Relaxed surfaces of LuB2Ru3 (P6/mmm)

Miller indices refer to the conventional cell with roughly a = 5.4 Å, c = 3.0 Å. A slab's termination, or an adsorbate's site, needn't be the most stable one. Unless it was free, the lattice is the bulk crystal's, which may come from another functional.

A (10-10) slab (6 B, 3 Lu and 9 Ru atoms), relaxed in r2SCAN with the first 6 atoms held:
18
Lattice="3.0074 0 0 0 5.4398 0 0 0 27.8026" pbc="T T F"
Ru 1.504 0 12.331
Lu 0 2.72 12.331
B 0 0 13.901
Ru 1.504 1.36 14.686
Ru 1.504 4.08 14.686
B 0 2.72 15.472
Ru 1.504 2.72 7.533
Lu 0 0 8.046
B 0 2.72 8.938
Ru 1.504 1.411 10
Ru 1.504 4.029 10
B 0 0 10.752
Lu 0 0 17.031
Ru 1.504 2.72 17.048
B 0 2.72 18.603
Ru 1.504 1.378 19.408
Ru 1.504 4.061 19.408
B 0 0 19.69

A (11-20) slab (10 B, 5 Lu and 15 Ru atoms), relaxed in r2SCAN:
30
Lattice="3.0074 0 0 0 9.422 0 0 0 28.8395" pbc="T T F"
Ru 1.504 2.607 7.664
B 0 1.838 8.766
Ru 1.504 0.087 8.918
B 0 8.16 9.295
Lu 0 4.526 9.356
Ru 1.504 7.039 10.232
Ru 1.504 2.201 10.4
B 0 6.23 11.641
B 0 3.068 11.699
Lu 0 9.329 11.735
Ru 1.504 4.659 11.778
Ru 1.504 2.262 13.048
Ru 1.504 7.033 13.019
B 0 1.499 14.42
Lu 0 4.651 14.42
B 0 7.751 14.42
Ru 1.504 9.352 14.42
Ru 1.504 2.262 15.791
Ru 1.504 7.033 15.82
B 0 3.068 17.14
Ru 1.504 4.659 17.062
Lu 0 9.329 17.105
B 0 6.23 17.199
Ru 1.504 2.201 18.44
Ru 1.504 7.039 18.608
Lu 0 4.526 19.484
B 0 8.16 19.545
Ru 1.504 0.087 19.922
B 0 1.838 20.074
Ru 1.504 2.607 21.175

A (11-21) slab (24 B, 12 Lu and 36 Ru atoms), relaxed in r2SCAN:
72
Lattice="8.1098 0 0 0 9.422 0 0 0 27.3436" pbc="T T F"
Ru 0.988 0 7.884
B 2.079 1.691 8.605
B 6.121 2.853 8.587
B 6.121 6.569 8.587
B 2.079 7.731 8.605
Lu 5.623 0 8.746
Ru 8.054 2.157 8.749
Ru 8.054 7.265 8.749
Ru 4.093 2.548 8.763
Lu 1.391 4.711 8.781
Ru 4.093 6.874 8.763
Ru 6.816 4.711 9.383
Ru 3.014 0 9.534
B 4.081 1.608 10.605
B 8.109 3.178 10.586
B 8.109 6.244 10.586
B 4.081 7.814 10.605
Lu 8.05 0 10.715
Ru 2.047 2.335 10.655
Ru 6.136 2.395 10.707
Lu 3.946 4.711 10.701
Ru 6.136 7.027 10.707
Ru 2.047 7.087 10.655
Ru 5.198 0 11.653
Ru 1.148 4.711 11.71
Lu 2.347 0 12.538
Lu 6.337 4.711 12.569
B 6.301 1.55 12.672
Ru 4.27 2.333 12.68
Ru 0.217 2.381 12.65
B 2.248 3.109 12.674
B 2.248 6.313 12.674
Ru 0.217 7.041 12.65
Ru 4.27 7.088 12.68
B 6.301 7.872 12.672
Ru 7.427 0 13.677
Ru 3.32 4.711 13.666
B 0.388 1.602 14.67
Ru 2.419 2.33 14.693
Ru 6.476 2.377 14.664
B 4.446 3.161 14.671
B 4.446 6.261 14.671
Ru 6.476 7.044 14.664
Ru 2.419 7.092 14.693
B 0.388 7.82 14.67
Lu 4.409 0 14.775
Lu 0.29 4.711 14.806
Ru 1.488 0 15.634
Ru 5.549 4.711 15.691
Lu 6.8 0 16.643
Ru 4.611 2.316 16.637
Lu 2.697 4.711 16.628
Ru 4.611 7.106 16.637
Ru 0.59 2.376 16.688
B 6.665 3.103 16.739
B 6.665 6.319 16.739
Ru 0.59 7.046 16.688
B 2.638 1.533 16.757
B 2.638 7.889 16.757
Ru 7.733 4.711 17.81
Ru 3.93 0 17.961
Lu 1.246 0 18.562
Ru 6.653 2.163 18.581
Ru 2.693 2.554 18.594
Lu 5.123 4.711 18.598
Ru 2.693 6.868 18.594
Ru 6.653 7.259 18.581
B 0.558 3.02 18.739
B 0.558 6.402 18.739
B 4.625 1.858 18.756
B 4.625 7.564 18.756
Ru 1.649 4.711 19.46

A (21-30) slab (12 B, 6 Lu and 18 Ru atoms), relaxed in r2SCAN with the first 15 atoms held:
36
Lattice="3.0074 0 0 0 14.3923 0 0 0 25.33" pbc="T T F"
B 0 8.224 10.588
Lu 0 5.14 11.181
Ru 1.504 12.336 11.181
B 0 2.056 11.775
Ru 1.504 0.514 12.071
Ru 1.504 7.71 12.071
B 0 13.364 12.368
Ru 1.504 3.084 12.962
Lu 0 10.28 12.962
B 0 7.196 13.555
Ru 1.504 5.654 13.852
Ru 1.504 12.85 13.852
B 0 4.112 14.149
Lu 0 1.028 14.742
Ru 1.504 8.224 14.742
Ru 1.504 1.718 7.719
Lu 0 9.349 8.145
Ru 1.504 11.886 8.435
Ru 1.504 4.455 8.454
B 0 5.849 8.588
B 0 2.674 8.665
Ru 1.504 7.128 9.317
Lu 0 0.06 9.649
B 0 11.467 9.793
Ru 1.504 2.672 10.33
Ru 1.504 9.811 10.355
B 0 11.974 15.178
Ru 1.504 3.648 15.746
Ru 1.504 10.689 15.88
B 0 8.985 16.14
Lu 0 6.236 16.197
Ru 1.504 13.231 16.437
B 0 2.818 16.864
B 0 14.346 17.227
Ru 1.504 1.425 17.349
Ru 1.504 8.533 17.461

A (20-21) slab (24 B, 12 Lu and 36 Ru atoms), relaxed in r2SCAN:
72
Lattice="8.1098 0 0 -3.6488 10.2494 0 0 0 26.3664" pbc="T T F"
Lu 4.008 10.09 7.939
B 0.641 8.637 8.331
B 2.271 3.944 8.352
Ru 0.49 2.93 8.578
Ru 3.517 5.614 8.611
Ru -1.401 8.378 8.598
Ru 5.101 0.405 8.685
Ru 4.339 2.929 8.681
B 4.722 7.514 8.73
B 6.352 2.21 8.774
Ru 2.528 7.916 8.755
Lu 0.154 5.824 9.415
Lu 2.078 0.792 9.63
B 4.477 4.503 10.108
B 2.625 9.577 10.097
Ru 6.486 3.732 10.267
Ru 5.565 6.374 10.334
Ru 7.366 1.209 10.434
Ru 2.499 3.726 10.454
Ru 0.638 8.913 10.485
Ru 4.66 8.853 10.485
B 0.44 3.031 10.619
B -1.394 8.188 10.644
Lu 4.431 1.602 11.388
Lu 2.561 6.614 11.377
B -1.417 5.249 11.889
B 0.396 0.172 11.951
Ru 0.6 4.568 12.197
Ru -0.316 7.082 12.218
Ru 1.527 1.995 12.253
Ru 4.711 4.574 12.257
Ru -1.225 9.673 12.26
Ru 2.854 9.671 12.257
B 2.643 3.847 12.597
B 0.787 8.918 12.613
Lu 6.717 2.456 13.151
Lu 4.841 7.433 13.215
B 2.662 0.971 13.753
B 0.806 6.042 13.769
Ru 0.595 0.218 14.109
Ru 4.674 0.216 14.106
Ru 3.765 2.807 14.149
Ru -1.262 5.315 14.11
Ru 1.921 7.895 14.113
Ru 2.849 5.321 14.169
B 3.053 9.717 14.416
B 4.865 4.64 14.478
Lu 0.888 3.275 14.99
Lu -0.982 8.287 14.979
B 4.843 1.701 15.722
B 3.009 6.858 15.748
Ru 2.811 0.976 15.881
Ru 6.899 1.036 15.882
Ru 0.95 6.163 15.912
Ru 4.193 8.68 15.932
Ru 5.993 3.515 16.032
Ru 5.073 6.157 16.099
B 0.823 0.312 16.269
B -1.029 5.386 16.259
Lu 1.371 9.097 16.736
Lu 3.295 4.065 16.952
Ru 0.921 1.973 17.611
B 6.836 2.375 17.637
B 5.206 7.68 17.592
Ru -0.89 6.96 17.686
Ru -1.652 9.484 17.681
Ru 4.849 1.511 17.768
Ru -0.068 4.275 17.755
Ru 2.959 6.959 17.788
B 2.808 1.252 18.035
B 1.178 5.945 18.014
Lu 3.902 10.048 18.427

A (21-31) slab (28 B, 14 Lu and 42 Ru atoms), relaxed in r2SCAN:
84
Lattice="6.2158 0 0 1.0596 16.185 0 0 0 25.9652" pbc="T T F"
Ru 4.696 0.647 7.858
B 3.95 16.018 7.956
B 2.39 8.136 8.172
Ru 2.194 6.133 8.409
Ru 2.081 1.849 8.522
Ru 2.366 10.164 8.477
Ru 2.636 14.474 8.493
Lu 5.259 5.411 8.583
Lu 5.571 13.92 8.627
B 1.502 3.941 8.803
B 1.876 12.403 8.807
Ru 5.992 2.794 9.304
Ru 6.396 11.164 9.275
B 4.04 1.897 9.35
B 4.2 10.174 9.425
Ru 3.745 8.135 9.742
Ru 3.388 3.911 9.785
Ru 3.809 12.211 9.799
Lu 6.696 7.935 9.978
Ru 3.012 0.133 10.115
Lu 7.146 16.098 10.196
B 3.005 6.05 10.269
B 3.361 14.305 10.412
Ru 1.085 5.037 10.67
Ru 1.514 13.223 10.763
B 5.381 4.049 10.906
B 5.736 12.301 10.92
Ru 4.875 6.14 11.32
Ru 5.2 10.246 11.348
Lu 2.134 10.145 11.384
Ru 4.507 2.184 11.557
Ru 5.291 14.3 11.557
Lu 1.384 2.089 11.652
B 4.411 8.237 11.842
B 3.796 0.197 12.091
Ru 2.509 7.234 12.07
Ru 2.934 15.347 12.31
B 0.592 6.219 12.397
B 1.012 14.386 12.543
Ru 6.349 8.327 12.829
Lu 2.91 4.28 12.983
Ru 6.018 4.28 12.983
Lu 3.44 12.372 12.983
Ru 6.548 12.372 12.983
Ru 5.687 0.233 13.136
B 5.868 10.359 13.423
B 5.228 2.341 13.568
Ru 3.945 9.398 13.655
Ru 3.311 1.326 13.895
B 2.024 8.363 13.874
B 1.409 0.323 14.123
Lu 4.436 6.471 14.314
Ru 1.313 6.376 14.408
Ru 1.589 10.445 14.409
Ru 0.945 2.42 14.645
Ru 1.68 14.499 14.617
Lu 4.746 14.6 14.581
B 1.144 12.444 15.046
B 0.439 4.511 15.059
Ru 5.365 11.522 15.202
Ru 4.735 3.523 15.295
B 3.519 10.439 15.553
B 2.815 2.51 15.696
Lu 5.95 8.647 15.769
Ru 2.809 8.427 15.85
Lu 5.34 0.625 15.987
Ru 2.075 0.425 16.223
Ru 2.432 4.649 16.181
Ru 3.071 12.534 16.166
B 2.68 14.571 16.54
B 1.78 6.663 16.615
Ru 6.045 5.766 16.661
Ru 6.7 13.581 16.691
B 4.318 4.619 17.162
B 5.004 12.341 17.158
Lu 1.309 10.825 17.338
Lu 0.561 3.149 17.382
Ru 3.739 6.711 17.443
Ru 4.244 10.271 17.472
Ru 4.514 14.581 17.488
Ru 3.626 2.427 17.556
B 3.43 0.424 17.794
B 2.93 8.727 18.009
Ru 1.124 7.913 18.108
